Relaxed structures: Pm-3m Ni3Si(110) on Cmcm Fe3Al2Si4(010)

2 cells of Ni3Si(110) on 1 of Fe3Al2Si4(010), with [001] along [100]; the film is strained by +4.7% and +1.8% in the plane and −1.8% along its normal. The learned potential PET-MAD placed the film on the substrate, for up to three pairs of terminations. DFT then relaxed up to 6 Å on each side of the interface, with the rest of the substrate held and the rest of the film rigid, and the same atoms of each slab alone.

The interface (8 Al, 12 Fe, 30 Ni and 26 Si atoms), relaxed in r2SCAN+rVV10:
76
Lattice="3.6206 0 0 0 9.9613 0 0 0 38.4" pbc="T T F"
Si 0.001 2.487 7.522
Al 1.808 1.029 8.648
Al 1.807 3.948 8.652
Si 0 7.466 8.68
Fe 3.617 2.491 9.858
Fe 1.807 6.251 9.902
Fe 1.809 8.695 9.898
Si 3.619 0.145 10.2
Si 3.617 4.836 10.201
Si 0 7.475 10.994
Si 1.808 2.492 11.167
Si 1.81 5.109 11.904
Si 1.81 9.831 11.904
Fe 3.62 1.252 12.278
Fe 3.62 3.729 12.278
Fe 1.811 7.472 12.321
Al 0 6.074 13.382
Al 0 8.868 13.382
Si 1.81 2.49 13.523
Si 1.81 7.467 14.581
Al 0 1.102 14.828
Al 0 3.87 14.81
Fe 0 6.211 15.852
Fe 0 8.738 15.879
Fe 1.81 2.487 15.96
Si 1.81 0.179 16.34
Si 1.81 4.814 16.293
Si 1.81 7.477 16.887
Si 0 2.476 17.647
Si 0 5.09 17.892
Si 0 9.811 17.969
Fe 0 7.45 18.158
Fe 1.81 3.782 18.378
Fe 1.81 1.194 18.461
Al 1.811 6.173 19.279
Al 1.811 8.768 19.376
Ni 0 2.6 20.056
Ni 0 5.016 20.188
Ni 0 0.179 20.299
Ni 0 7.526 20.578
Si 1.811 1.486 21.244
Ni 1.811 3.895 21.377
Ni 1.811 8.963 21.691
Si 1.811 6.48 21.758
Ni 0.001 2.691 22.58
Ni 0.001 5.198 22.64
Ni 0.001 0.261 22.711
Ni 0.001 7.725 22.884
Si 1.811 3.895 23.82
Ni 1.811 1.473 23.853
Ni 1.811 6.384 23.993
Si 1.811 8.972 23.997
Ni 0.001 0.213 25.109
Ni 0.001 2.692 25.061
Ni 0.001 5.14 25.083
Ni 0.001 7.648 25.19
Si 1.811 1.449 26.306
Ni 1.811 3.939 26.306
Si 1.811 6.43 26.306
Ni 1.811 8.92 26.306
Ni 0.001 0.197 27.514
Ni 0 2.702 27.514
Ni 0.001 5.178 27.514
Ni 0 7.682 27.514
Ni 1.811 1.451 28.628
Ni 1.811 6.431 28.628
Si 1.813 3.941 28.679
Si 1.813 8.922 28.679
Ni 0.001 0.233 29.966
Ni 0.001 2.674 29.965
Ni 0.001 5.214 29.966
Ni 0.001 7.655 29.965
Si 1.812 1.455 30.895
Ni 1.811 3.945 30.943
Si 1.812 6.435 30.895
Ni 1.811 8.926 30.943

The slab of Cmcm Fe3Al2Si4(010) alone (8 Al, 12 Fe and 16 Si atoms), relaxed in r2SCAN+rVV10:
36
Lattice="3.6206 0 0 0 9.9613 0 0 0 25.6" pbc="T T F"
Si 0.001 2.487 6.909
Al 1.808 1.029 8.035
Al 1.807 3.948 8.039
Si 0 7.466 8.067
Fe 3.617 2.491 9.245
Fe 1.807 6.251 9.289
Fe 1.809 8.695 9.285
Si 3.619 0.145 9.587
Si 3.617 4.836 9.588
Si 0 7.475 10.381
Si 1.808 2.492 10.553
Si 1.81 5.109 11.291
Si 1.81 9.831 11.291
Fe 3.62 1.252 11.665
Fe 3.62 3.729 11.665
Fe 1.811 7.472 11.708
Al 0 6.074 12.769
Al 0 8.868 12.769
Si 1.81 2.49 12.91
Si 1.811 7.471 14.006
Al 0.001 1.101 14.192
Al 0.001 3.879 14.192
Fe 1.811 2.49 15.277
Fe 0.001 6.227 15.276
Fe 0.001 8.714 15.276
Si 1.811 0.15 15.676
Si 1.811 4.83 15.676
Si 1.811 7.471 16.35
Si 0.001 2.49 16.941
Si 0.001 5.115 17.37
Si 0.001 9.826 17.37
Fe 1.811 1.199 17.658
Fe 1.811 3.78 17.658
Fe 0.001 7.47 17.698
Al 1.811 6.124 18.728
Al 1.811 8.816 18.728

The strained slab of Pm-3m Ni3Si(110) alone (30 Ni and 10 Si atoms), relaxed in r2SCAN+rVV10:
40
Lattice="3.6206 0 0 0 9.9613 0 0 0 24" pbc="T T F"
Ni 0.002 0.203 6.765
Ni 0.002 2.639 6.765
Ni 0.002 5.183 6.765
Ni 0.002 7.619 6.765
Si 1.812 1.42 7.749
Si 1.812 6.401 7.749
Ni 1.812 3.91 7.864
Ni 1.812 8.891 7.864
Ni 0.002 0.17 9.056
Ni 0.002 2.669 9.056
Ni 0.002 5.151 9.056
Ni 0.002 7.649 9.056
Ni 1.812 1.419 10.2
Si 1.812 3.909 10.224
Ni 1.812 6.4 10.2
Si 1.812 8.89 10.224
Ni 0.001 0.172 11.421
Ni 0.001 2.664 11.421
Ni 0.001 5.152 11.421
Ni 0.001 7.645 11.421
Si 1.812 1.418 12.603
Ni 1.812 3.908 12.603
Si 1.812 6.398 12.603
Ni 1.812 8.889 12.603
Ni 0.001 0.166 13.811
Ni 0.001 2.671 13.81
Ni 0.001 5.146 13.811
Ni 0.001 7.651 13.81
Ni 1.812 1.419 14.924
Ni 1.812 6.4 14.924
Si 1.814 3.91 14.976
Si 1.814 8.891 14.976
Ni 0.001 0.202 16.262
Ni 0.002 2.643 16.262
Ni 0.001 5.183 16.262
Ni 0.002 7.624 16.262
Si 1.813 1.423 17.192
Ni 1.812 3.914 17.24
Si 1.813 6.404 17.192
Ni 1.812 8.894 17.24

The interface (8 Al, 12 Fe, 30 Ni and 26 Si atoms), relaxed in r2SCAN+rVV10:
76
Lattice="3.6206 0 0 0 9.9613 0 0 0 35.84" pbc="T T F"
Si 3.62 7.465 6.583
Al 1.809 1.132 6.73
Al 1.805 3.851 6.73
Fe 0.001 2.492 7.769
Fe 1.806 6.24 7.806
Fe 1.807 8.706 7.801
Si 3.62 0.136 8.098
Si 3.619 4.848 8.098
Si 3.62 7.475 8.902
Si 1.81 2.491 9.129
Si 1.809 5.119 9.818
Si 1.809 9.823 9.817
Fe 3.62 1.246 10.187
Fe 3.62 3.737 10.188
Fe 1.81 7.473 10.232
Al 3.62 6.062 11.308
Al 3.62 8.885 11.31
Si 1.809 2.492 11.455
Si 1.81 7.47 12.565
Al 3.619 1.104 12.712
Al 3.619 3.878 12.713
Fe 1.811 2.487 13.775
Fe 3.617 6.246 13.813
Fe 3.617 8.687 13.81
Si 1.806 0.098 14.15
Si 1.807 4.872 14.158
Si 1.804 7.466 14.968
Si 3.616 2.487 15.303
Si 3.614 5.118 15.895
Si 3.614 9.814 15.884
Fe 1.802 1.22 16.105
Fe 1.802 3.748 16.114
Fe 3.614 7.467 16.322
Al 1.803 5.971 17.409
Al 1.802 8.977 17.408
Si 1.879 2.474 17.891
Ni 0.072 1.118 18.396
Ni 0.07 3.818 18.403
Ni 3.611 6.264 18.82
Ni 3.61 8.625 18.818
Si 1.813 4.978 19.913
Si 1.811 9.896 19.918
Ni 1.81 2.452 20.02
Ni 1.805 7.44 19.971
Ni 0 1.151 20.98
Ni 0.001 3.757 20.98
Ni 3.62 6.203 21.148
Ni 3.619 8.667 21.149
Si 1.814 2.455 22.341
Ni 1.812 4.93 22.284
Si 1.81 7.435 22.311
Ni 1.811 9.94 22.286
Ni 0.002 1.219 23.434
Ni 0.002 3.688 23.434
Ni 0.002 6.178 23.505
Ni 0.002 8.691 23.506
Ni 1.813 2.453 24.671
Si 1.813 4.944 24.671
Ni 1.813 7.434 24.671
Si 1.813 9.924 24.671
Ni 0.002 1.216 25.879
Ni 0.002 3.691 25.879
Ni 0.002 6.196 25.879
Ni 0.002 8.672 25.879
Si 1.815 2.455 27.044
Ni 1.813 4.945 26.993
Si 1.815 7.436 27.044
Ni 1.813 9.926 26.993
Ni 0.003 1.188 28.33
Ni 0.002 3.728 28.331
Ni 0.003 6.169 28.33
Ni 0.002 8.708 28.331
Ni 1.813 2.459 29.308
Si 1.814 4.949 29.26
Ni 1.813 7.439 29.308
Si 1.814 9.93 29.26

The slab of Cmcm Fe3Al2Si4(010) alone (8 Al, 12 Fe and 16 Si atoms), relaxed in r2SCAN+rVV10:
36
Lattice="3.6206 0 0 0 9.9613 0 0 0 24" pbc="T T F"
Si 3.62 7.465 6.59
Al 1.809 1.132 6.738
Al 1.805 3.851 6.737
Fe 0.001 2.492 7.776
Fe 1.806 6.24 7.813
Fe 1.807 8.706 7.808
Si 3.62 0.136 8.105
Si 3.619 4.848 8.106
Si 3.62 7.475 8.909
Si 1.81 2.491 9.136
Si 1.809 5.119 9.825
Si 1.809 9.823 9.824
Fe 3.62 1.246 10.194
Fe 3.62 3.737 10.195
Fe 1.81 7.473 10.239
Al 3.62 6.062 11.316
Al 3.62 8.885 11.317
Si 1.809 2.492 11.462
Si 1.81 7.474 12.563
Al 3.619 1.087 12.716
Al 3.62 3.9 12.715
Fe 1.809 2.49 13.769
Fe 3.62 6.233 13.849
Fe 3.62 8.708 13.851
Si 1.809 0.156 14.24
Si 1.809 4.823 14.241
Si 1.809 7.467 14.934
Si 3.62 2.492 15.116
Si 3.62 5.106 15.957
Si 3.62 9.835 15.958
Fe 1.809 1.264 16.244
Fe 1.809 3.716 16.244
Fe 3.62 7.47 16.298
Al 1.809 6.093 17.311
Al 1.809 8.834 17.306
Si 3.62 2.475 17.472

The interface (8 Al, 12 Fe, 30 Ni and 26 Si atoms), relaxed in r2SCAN+rVV10:
76
Lattice="3.6206 0 0 0 9.9613 0 0 0 38.4" pbc="T T F"
Al 1.806 1.146 7.656
Al 1.803 3.837 7.658
Fe 3.619 2.492 8.691
Fe 1.807 6.177 8.71
Fe 1.808 8.769 8.704
Si 3.62 0.133 9.001
Si 3.618 4.85 9.003
Si 3.62 7.472 9.475
Si 1.81 2.491 10.037
Si 1.81 5.134 10.703
Si 1.809 9.807 10.7
Fe 3.619 1.243 11.089
Fe 3.62 3.739 11.091
Fe 1.81 7.474 11.107
Al 0 6.086 12.169
Al 3.62 8.861 12.169
Si 1.808 2.491 12.352
Si 1.81 7.471 13.422
Al 3.619 1.088 13.59
Al 3.619 3.889 13.592
Fe 1.809 2.469 14.722
Fe 3.62 6.202 14.7
Fe 3.62 8.693 14.692
Si 1.809 0.128 15.07
Si 1.809 4.801 15.102
Si 1.81 7.41 15.766
Si 3.62 2.482 16.179
Si 3.62 9.839 16.697
Si 3.62 5.084 16.754
Fe 3.62 7.441 17.093
Fe 1.809 1.214 17.164
Fe 1.81 3.727 17.155
Al 1.81 8.754 18.029
Al 1.81 5.977 18.224
Si 3.62 2.223 18.667
Ni 3.62 4.4 19.07
Ni 3.62 9.892 19.098
Si 3.62 7.393 19.415
Ni 1.81 1.564 19.995
Si 1.81 4.184 20.428
Ni 1.81 6.699 20.489
Si 1.81 9.238 20.58
Ni 3.62 2.91 21.255
Ni 3.62 0.481 21.533
Ni 3.62 5.381 21.462
Ni 3.62 7.955 21.609
Si 1.81 1.683 22.642
Ni 1.81 4.105 22.711
Si 1.81 6.625 22.823
Ni 1.81 9.138 22.813
Ni 3.62 0.43 23.9
Ni 3.62 2.881 23.863
Ni 3.62 5.381 23.868
Ni 3.62 7.889 23.994
Ni 1.81 1.634 25.122
Si 1.81 4.125 25.122
Ni 1.81 6.615 25.122
Si 1.81 9.105 25.122
Ni 3.62 0.332 26.259
Ni 3.62 5.312 26.259
Ni 0 2.816 26.387
Ni 0 7.797 26.387
Si 1.812 1.666 27.507
Ni 1.809 4.127 27.485
Si 1.812 6.646 27.507
Ni 1.809 9.108 27.485
Ni 3.619 0.539 28.586
Ni 3.619 5.519 28.586
Ni 0 3.022 28.875
Ni 0 8.002 28.875
Ni 1.81 1.622 29.835
Si 1.811 4.133 29.805
Ni 1.81 6.603 29.835
Si 1.811 9.114 29.805
Ni 0.001 4.945 30.808
Ni 0.001 9.926 30.808

The slab of Cmcm Fe3Al2Si4(010) alone (8 Al, 12 Fe and 16 Si atoms), relaxed in r2SCAN+rVV10:
36
Lattice="3.6206 0 0 0 9.9613 0 0 0 25.6" pbc="T T F"
Al 1.806 1.146 6.905
Al 1.803 3.837 6.907
Fe 3.619 2.492 7.94
Fe 1.807 6.177 7.959
Fe 1.808 8.769 7.953
Si 3.62 0.133 8.249
Si 3.618 4.85 8.251
Si 3.62 7.472 8.724
Si 1.81 2.491 9.286
Si 1.809 9.807 9.949
Si 1.81 5.134 9.952
Fe 3.619 1.243 10.338
Fe 3.62 3.739 10.34
Fe 1.81 7.474 10.356
Al 0 6.086 11.418
Al 3.62 8.861 11.418
Si 1.808 2.491 11.601
Si 1.81 7.471 12.671
Al 3.619 1.07 12.836
Al 3.619 3.918 12.832
Fe 1.809 2.486 13.913
Fe 3.62 6.226 13.961
Fe 3.62 8.709 13.956
Si 1.809 0.148 14.352
Si 1.809 4.825 14.368
Si 1.809 7.466 15.055
Si 3.619 2.555 15.279
Si 3.619 5.134 16.074
Si 3.619 9.802 16.052
Fe 3.62 7.476 16.348
Fe 1.809 1.256 16.36
Fe 1.809 3.728 16.371
Si 3.62 2.184 17.608
Al 1.809 6.014 17.646
Al 1.809 8.893 17.61
Si 3.62 7.478 18.805

The strained slab of Pm-3m Ni3Si(110) alone (30 Ni and 10 Si atoms), relaxed in r2SCAN+rVV10:
40
Lattice="3.6206 0 0 0 9.9613 0 0 0 25.6" pbc="T T F"
Ni 0 4.904 7.128
Ni 0 9.884 7.128
Ni 1.81 1.548 8.098
Si 1.81 4.024 8.12
Ni 1.81 6.529 8.098
Si 1.81 9.004 8.12
Ni 0 2.926 9.094
Ni 0 7.906 9.094
Ni 0 0.456 9.327
Ni 0 5.436 9.327
Si 1.81 1.614 10.439
Si 1.81 6.595 10.439
Ni 1.81 4.074 10.451
Ni 1.81 9.054 10.451
Ni 0 0.334 11.648
Ni 0 2.812 11.612
Ni 0 5.315 11.648
Ni 0 7.793 11.612
Ni 1.81 1.591 12.833
Si 1.81 4.082 12.833
Ni 1.81 6.572 12.833
Si 1.81 9.062 12.833
Ni 3.62 0.288 13.97
Ni 3.62 5.269 13.97
Ni 0 2.773 14.098
Ni 0 7.754 14.098
Si 1.812 1.623 15.218
Ni 1.809 4.084 15.196
Si 1.812 6.603 15.218
Ni 1.809 9.065 15.196
Ni 3.619 0.496 16.297
Ni 3.619 5.476 16.297
Ni 0.001 2.979 16.586
Ni 0.001 7.96 16.586
Ni 1.81 1.579 17.546
Si 1.811 4.09 17.516
Ni 1.81 6.559 17.546
Si 1.811 9.071 17.516
Ni 0.001 4.902 18.518
Ni 0.001 9.883 18.518
